Relaxed crystal structures

TlOF (Pbcm), relaxed in r2SCAN+rVV10:
{"group": "Pbcm", "cell": {"a": 5.135, "b": 5.652, "c": 5.669}, "sites": [["Tl", "4d", 0.1902, 0.027, 0.25], ["O", "4c", 0.9598, 0.25, 0], ["F", "4d", 0.415, 0.3895, 0.25]]}

TlOF (Pmmn), relaxed in r2SCAN+rVV10:
{"group": "Pmmn", "origin": 1, "cell": {"a": 3.97, "b": 3.711, "c": 5.624}, "sites": [["Tl", "2b", 0, 0.5, 0.207], ["O", "2a", 0, 0, 0.9339], ["F", "2a", 0, 0, 0.444]]}

InOF (Fddd), relaxed in r2SCAN+rVV10:
{"group": "Fddd", "origin": 1, "cell": {"a": 9.28, "b": 10.727, "c": 6.249}, "sites": [["In", "16e", 0.185, 0, 0], ["O", "16f", 0, 0.1273, 0], ["F", "16f", 0, 0.375, 0]]}

InOF (Fddd), relaxed in r2SCAN+rVV10:
{"group": "Fddd", "origin": 1, "cell": {"a": 8.375, "b": 10.197, "c": 7.031}, "sites": [["In", "16e", 0.2002, 0, 0], ["O", "16f", 0, 0.1366, 0], ["F", "16d", 0.625, 0.625, 0.625]]}

TlOCl (Aem2), relaxed in r2SCAN+rVV10:
{"group": "Aem2", "cell": {"a": 8.555, "b": 5.628, "c": 5.657}, "sites": [["Tl", "4c", 0.1242, 0.25, 0], ["Cl", "4c", 0.3647, 0.25, 0.2114], ["O", "4a", 0, 0, 0.2635]]}

InOF (R-3m), relaxed in r2SCAN+rVV10:
{"group": "R-3m", "cell": {"a": 3.642, "c": 18.32}, "sites": [["In", "6c", 0, 0, 0.2424], ["O", "6c", 0, 0, 0.1186], ["F", "6c", 0, 0, 0.3667]]}

InOF (R-3m), relaxed in r2SCAN+rVV10:
{"group": "R-3m", "cell": {"a": 3.452, "c": 22.474}, "sites": [["In", "6c", 0, 0, 0.0984], ["O", "6c", 0, 0, 0.2073], ["F", "6c", 0, 0, 0.3793]]}

TlOCl (C2/m), relaxed in r2SCAN+rVV10:
{"group": "C2/m", "cell": {"a": 12.639, "b": 3.694, "c": 9.993, "beta": 95.03}, "sites": [["Tl", "4i", 0.8629, 0, 0.0526], ["Tl", "4i", 0.5833, 0, 0.246], ["O", "4i", 0.0299, 0, 0.1332], ["O", "4i", 0.6873, 0, 0.0711], ["Cl", "4i", 0.3665, 0, 0.2666], ["Cl", "4i", 0.1339, 0, 0.4255]]}

TlOCl (P42/nmc), relaxed in r2SCAN+rVV10:
{"group": "P4_2/nmc", "origin": 1, "cell": {"a": 3.933, "c": 16.135}, "sites": [["Tl", "4c", 0, 0, 0.3208], ["O", "4d", 0, 0.5, 0.2294], ["Cl", "4d", 0, 0.5, 0.4291]]}
